Relaxed crystal structures

BaAuZn2Ge (I4mm), relaxed in r2SCAN:
{"group": "I4mm", "cell": {"a": 4.441, "c": 11.172}, "sites": [["Ba", "2a", 0, 0, 0], ["Au", "2a", 0, 0, 0.375], ["Zn", "4b", 0, 0.5, 0.2447], ["Ge", "2a", 0, 0, 0.6216]]}

HoNiGe3 (Cmmm), relaxed in r2SCAN:
{"group": "Cmmm", "cell": {"a": 4.059, "b": 21.426, "c": 4.055}, "sites": [["Ho", "4i", 0, 0.1684, 0], ["Ni", "4j", 0, 0.3894, 0.5], ["Ge", "4i", 0, 0.4427, 0], ["Ge", "4j", 0, 0.0575, 0.5], ["Ge", "4j", 0, 0.2834, 0.5]]}

Co4InGe6 (I-42m), relaxed in r2SCAN:
{"group": "I-42m", "cell": {"a": 6.127, "c": 8.725}, "sites": [["Co", "8i", 0.1883, 0.1883, 0.4221], ["In", "2a", 0, 0, 0], ["Ge", "4c", 0, 0.5, 0], ["Ge", "8i", 0.1601, 0.1601, 0.7034]]}

CdIn2GeAs4 (I-42m), relaxed in r2SCAN:
{"group": "I-42m", "cell": {"a": 6.048, "c": 11.752}, "sites": [["Cd", "2a", 0, 0, 0], ["In", "4d", 0, 0.5, 0.25], ["Ge", "2b", 0, 0, 0.5], ["As", "8i", 0.2348, 0.2348, 0.3811]]}

CdIn2GeAs4 (I-4), relaxed in r2SCAN:
{"group": "I-4", "cell": {"a": 5.991, "c": 11.991}, "sites": [["In", "2a", 0, 0, 0], ["Ge", "2b", 0, 0, 0.5], ["Cd", "2c", 0, 0.5, 0.25], ["In", "2d", 0, 0.5, 0.75], ["As", "8g", 0.2338, 0.2348, 0.3794]]}
